Relaxed surfaces of HN2In2Cl (P-3m1)

Miller indices refer to the conventional cell with roughly a = 3.5 Å, c = 16.5 Å. A slab's termination, or an adsorbate's site, needn't be the most stable one. Unless it was free, the lattice is the bulk crystal's, which may come from another functional.

A (0001) slab (2 Cl, 2 H, 4 In and 4 N atoms), relaxed in r2SCAN+rVV10:
12
Lattice="3.4948 0 0 -1.7474 3.0266 0 0 0 28.0366" pbc="T T F"
Cl 0 2.018 7.101
In 1.747 1.009 8.861
N 0 0 9.726
In 0 0 11.802
N 1.747 1.009 12.591
H 1.747 1.009 13.611
H 0 2.018 14.425
N 0 2.018 15.446
In 0 0 16.234
N 0 0 18.31
In 0 2.018 19.175
Cl 1.747 1.009 20.935

A (0001) slab (2 Cl, 2 H, 4 In and 4 N atoms), relaxed in r2SCAN+rVV10:
12
Lattice="3.4948 0 0 -1.7474 3.0266 0 0 0 30.1967" pbc="T T F"
H 0 2.018 7.058
N 0 2.018 8.078
In 0 0 8.866
N 0 0 10.942
In 0 2.018 11.808
Cl 1.747 1.009 13.566
Cl 0 2.018 16.631
In 1.747 1.009 18.389
N 0 0 19.255
In 0 0 21.331
N 1.747 1.009 22.119
H 1.747 1.009 23.139

A (0001) slab (4 Cl, 4 H, 8 In and 8 N atoms), relaxed in r2SCAN+rVV10 with the first 14 atoms held:
24
Lattice="3.4948 0 0 -1.7474 3.0266 0 0 0 44.7058" pbc="T T F"
H 1.747 1.009 13.612
H 0 2.018 14.425
N 0 2.018 15.44
In 0 0 16.213
N 0 0 18.275
In 0 2.018 19.126
Cl 1.747 1.009 20.867
Cl 0 2.018 23.839
In 1.747 1.009 25.58
N 0 0 26.431
In 0 0 28.493
N 1.747 1.009 29.266
H 1.747 1.009 30.281
H 0 2.018 31.094
Cl 0 2.018 7.1
In 1.747 1.009 8.86
N 0 0 9.726
In 0 0 11.802
N 1.747 1.009 12.591
N 0 2.018 32.114
In 0 0 32.904
N 0 0 34.98
In 0 2.018 35.846
Cl 1.747 1.009 37.605
